Crystal record: CsRbMg2Bi2 (P4mm)

CsRbMg2Bi2 was derived from CsMgBi (P4/nmm; itself a constructed crystal) by replacing 50% of the Cs by Rb in an ordered pattern.

We optimised the atoms and lattice with plane-wave r2SCAN in our DFT code, keeping the symmetry. For comparison we relaxed it with PBEsol (our DFT code), the hybrid HISS+SOC (our DFT code) and the machine-learned potential MACE-MPA-0.

Computing times, on virtual CPUs of a shared AMD EPYC server
Method | k-points | One run
r2SCAN (our DFT code) | 8×8×5 | 96 s on 1 CPU
r2SCAN (VASP) | 8×8×5 | not given
PBEsol (our DFT code) | 8×8×5 | 50 s on 1 CPU
r2SCAN-L (VASP) | 8×8×5 | not given
HSE06 (our DFT code) | 8×8×5 | 64 s on 8 CPUs
HISS+SOC (our DFT code) | 8×8×5 | 3.3 min on 16 CPUs
MACE-MPA-0 | n/a | under 1 s on 1 CPU
One run is the wall time to compute the 6-atom cell from scratch, at fixed geometry with those k-points, plus any analysis of its bands, orbitals and charges, which differs between methods.

HISS is a doubly range-separated hybrid on PBE, with exact exchange only at middle range.

{"space_group": "P4mm (No. 99)", "abc_angstrom": [5.006, 5.006, 8.997], "angles": [90, 90, 90], "sites": [["Mg", "2c", 0, 0.5, 0.0028], ["Rb", "1b", 0.5, 0.5, 0.3418], ["Cs", "1a", 0, 0, 0.6445], ["Bi", "1b", 0.5, 0.5, 0.818], ["Bi", "1a", 0, 0, 0.19]]}

Property | r2SCAN | PBEsol | HISS+SOC | MACE-MPA-0
Band gap (eV) | 0.86 | 0.43 | 0.48 | n/a
Formation energy (eV/atom) | −0.622 | −0.506 | n/a | −0.466
Volume per atom (Å³) | 37.57 | 36.41 | 37.48 | 38.44
Bulk modulus (GPa) | n/a | 18 | n/a | 17
Harmonic-mean electron mass (m_e) | 0.105 | 0.068 | 0.080 | n/a
Harmonic-mean hole mass (m_e) | 0.44 | 0.38 | 0.29 | n/a
Shear modulus (GPa) | n/a | 11 | n/a | 11
Debye temperature from elasticity (K) | n/a | 146 | n/a | 143
Highest TO phonon at Γ (cm⁻¹) | 242 | 239 | n/a | 210

In r2SCAN the gap is indirect; the valence edge is mainly Bi p. r2SCAN+SOC in our DFT code has no result, as its electronic state failed the program's own checks.

At 0 K, r2SCAN finds no imaginary vibration at the zone centre.